Relaxed structures: P21/m HfTe3(001) on F-43m SiC(100)

3 cells of HfTe3(001) on 8 of SiC(100), with [100] along [01-1]; the film is strained by +4.4% and +4.2% in the plane and −2.0% along its normal. The learned potential PET-MAD placed the film on the substrate, for up to three pairs of terminations. DFT then relaxed up to 6 Å on each side of the interface, with the rest of the substrate held and the rest of the film rigid, and the same atoms of each slab alone.

The strained slab of P21/m HfTe3(001) alone (12 Hf and 36 Te atoms), relaxed in r2SCAN+rVV10:
48
Lattice="0 6.1523 0 -12.3046 0 0 0 0 30.24" pbc="T T F"
Te -8.707 1.64 6.931
Te -4.603 1.639 6.933
Te -0.506 1.639 6.934
Te -8.716 4.383 6.912
Te -4.617 4.384 6.911
Te -0.512 4.385 6.909
Hf -10.764 3.028 8.583
Hf -6.663 3.029 8.586
Hf -2.56 3.03 8.584
Te -10.763 6.074 9.645
Te -6.661 6.075 9.647
Te -2.559 6.072 9.646
Te -8.715 3.014 10.702
Te -4.608 3.014 10.7
Te -0.508 3.014 10.7
Hf -8.713 6.049 11.763
Hf -4.611 6.049 11.763
Hf -0.509 6.049 11.763
Te -10.764 1.297 13.375
Te -6.662 1.297 13.375
Te -2.561 1.297 13.375
Te -10.762 4.711 13.47
Te -6.66 4.711 13.47
Te -2.559 4.711 13.47
Te -8.715 2.883 16.744
Te -4.613 2.883 16.744
Te -0.512 2.883 16.744
Te -8.709 0.142 16.846
Te -4.608 0.142 16.846
Te -0.506 0.142 16.846
Hf -10.762 1.545 18.454
Hf -6.661 1.545 18.454
Hf -2.559 1.545 18.454
Te -10.761 4.588 19.517
Te -6.66 4.588 19.517
Te -2.558 4.588 19.517
Te -8.709 1.531 20.57
Te -4.607 1.531 20.57
Te -0.506 1.531 20.57
Hf -8.711 4.578 21.633
Hf -4.61 4.578 21.633
Hf -0.508 4.578 21.633
Te -10.759 3.234 23.331
Te -6.658 3.234 23.331
Te -2.556 3.234 23.331
Te -10.766 5.98 23.261
Te -6.664 5.98 23.261
Te -2.563 5.98 23.261

The interface (72 C, 12 Hf, 72 Si and 36 Te atoms), relaxed in r2SCAN+rVV10:
192
Lattice="0 6.1523 0 -12.3046 0 0 0 0 51.84" pbc="T T F"
Si -10.776 1.548 6.763
Si -4.624 1.548 6.763
Si -7.7 4.625 6.763
Si -1.548 4.625 6.763
C -10.766 0.67 8.402
C -4.614 0.67 8.402
C -10.767 2.413 8.406
C -4.614 2.413 8.406
C -7.69 3.746 8.402
C -1.538 3.746 8.402
C -7.691 5.489 8.406
C -1.538 5.489 8.406
Si -9.23 0.002 9.343
Si -6.152 0.004 9.343
Si -3.078 0.002 9.343
Si 0 0.004 9.343
Si -9.229 3.081 9.343
Si -6.154 3.078 9.343
Si -3.076 3.081 9.343
Si -0.002 3.078 9.343
C -9.147 1.541 10.447
C -6.234 1.541 10.448
C -2.994 1.541 10.447
C -0.082 1.541 10.448
C -12.223 4.617 10.447
C -9.31 4.617 10.448
C -6.071 4.617 10.447
C -3.158 4.617 10.448
Si -10.767 1.541 11.509
Si -4.615 1.541 11.509
Si -7.691 4.617 11.509
Si -1.539 4.617 11.509
Si -7.691 1.54 11.58
Si -1.538 1.54 11.58
Si -10.767 4.616 11.58
Si -4.615 4.616 11.58
C -10.767 0.017 12.629
C -4.615 0.017 12.629
C -10.767 3.063 12.63
C -7.691 3.093 12.629
C -4.615 3.063 12.63
C -1.538 3.093 12.629
C -7.691 6.139 12.63
C -1.538 6.139 12.63
Si -9.229 0 13.715
Si -6.152 0 13.715
Si -3.076 0 13.715
Si 0 0 13.715
Si -9.229 3.076 13.715
Si -6.152 3.076 13.715
Si -3.076 3.076 13.715
Si 0 3.076 13.715
C -9.229 1.538 14.803
C -6.152 1.538 14.803
C -3.076 1.538 14.803
C 0 1.538 14.803
C -9.229 4.614 14.803
C -6.152 4.614 14.803
C -3.076 4.614 14.803
C 0 4.614 14.803
Si -10.767 1.538 15.89
Si -7.69 1.538 15.89
Si -4.614 1.538 15.89
Si -1.538 1.538 15.89
Si -10.767 4.614 15.89
Si -7.69 4.614 15.89
Si -4.614 4.614 15.89
Si -1.538 4.614 15.89
C -10.767 0 16.978
C -7.69 0 16.978
C -4.614 0 16.978
C -1.538 0 16.978
C -10.767 3.076 16.978
C -7.69 3.076 16.978
C -4.614 3.076 16.978
C -1.538 3.076 16.978
Si -9.229 0 18.065
Si -6.152 0 18.065
Si -3.076 0 18.065
Si 0 0 18.065
Si -9.229 3.076 18.065
Si -6.152 3.076 18.065
Si -3.076 3.076 18.065
Si 0 3.076 18.065
C -9.229 1.538 19.153
C -6.152 1.538 19.153
C -3.076 1.538 19.153
C 0 1.538 19.153
C -9.229 4.614 19.153
C -6.152 4.614 19.153
C -3.076 4.614 19.153
C 0 4.614 19.153
Si -10.767 1.538 20.241
Si -7.69 1.538 20.241
Si -4.614 1.538 20.241
Si -1.538 1.538 20.241
Si -10.767 4.614 20.241
Si -7.69 4.614 20.241
Si -4.614 4.614 20.241
Si -1.538 4.614 20.241
C -10.782 0 21.301
C -7.675 0 21.301
C -10.796 3.076 21.299
C -7.662 3.076 21.299
C -4.598 0 21.357
C -1.554 0 21.357
C -4.613 3.077 21.356
C -1.539 3.077 21.355
Si -9.229 3.075 22.296
Si -9.229 6.151 22.331
Si -6.152 0 22.419
Si -0.001 0 22.419
Si -12.302 3.077 22.45
Si -6.155 3.077 22.449
Si -3.076 0.001 22.512
Si -3.076 3.078 22.475
C -9.228 1.569 23.334
C -9.228 4.581 23.335
C -12.277 1.508 23.537
C -6.18 1.508 23.537
C -12.277 4.645 23.54
C -6.179 4.645 23.54
C -3.076 1.577 23.616
C -3.076 4.579 23.618
Si -10.653 1.536 24.514
Si -7.804 1.536 24.515
Si -10.653 4.613 24.516
Si -7.803 4.613 24.516
Si -4.676 1.547 24.72
Si -1.476 1.547 24.72
Si -4.675 4.611 24.724
Si -1.478 4.611 24.724
C -10.088 6.151 25.445
C -8.368 6.151 25.445
C -10.586 3.073 25.557
C -7.87 3.073 25.558
C -4.6 0.004 25.748
C -1.552 0.004 25.748
C -4.933 3.078 25.761
C -1.22 3.078 25.761
Si -3.076 0.03 26.65
Si -11.992 3.072 26.685
Si -6.464 3.072 26.685
Si -9.228 0.003 27.06
Te -11.427 1.54 28.763
Te -7.03 1.54 28.764
Te -3.076 4.519 28.771
Te -11.412 4.599 28.75
Te -7.045 4.599 28.751
Te -3.076 1.498 28.864
Hf -9.229 3.069 30.259
Hf -5.076 3.081 30.391
Hf -1.077 3.081 30.391
Te -9.229 6.073 31.394
Te -5.122 6.054 31.516
Te -1.03 6.054 31.516
Te -11.243 3.013 32.417
Te -7.214 3.013 32.417
Te -3.076 3.005 32.513
Hf -11.28 6.037 33.566
Hf -7.178 6.037 33.566
Hf -3.077 6.037 33.566
Te -9.229 1.284 35.178
Te -5.128 1.284 35.178
Te -1.026 1.284 35.178
Te -9.227 4.699 35.273
Te -5.126 4.699 35.273
Te -1.024 4.699 35.273
Te -11.282 2.87 38.547
Te -7.181 2.87 38.547
Te -3.079 2.87 38.547
Te -11.277 0.13 38.649
Te -7.175 0.13 38.649
Te -3.074 0.13 38.649
Hf -9.228 1.532 40.257
Hf -5.126 1.532 40.257
Hf -1.025 1.532 40.257
Te -9.227 4.576 41.32
Te -5.125 4.576 41.32
Te -1.024 4.576 41.32
Te -11.276 1.519 42.373
Te -7.174 1.519 42.373
Te -3.073 1.519 42.373
Hf -11.278 4.566 43.436
Hf -7.177 4.566 43.436
Hf -3.075 4.566 43.436
Te -9.225 3.222 45.134
Te -5.123 3.222 45.134
Te -1.022 3.222 45.134
Te -9.232 5.968 45.064
Te -5.13 5.968 45.064
Te -1.028 5.968 45.064
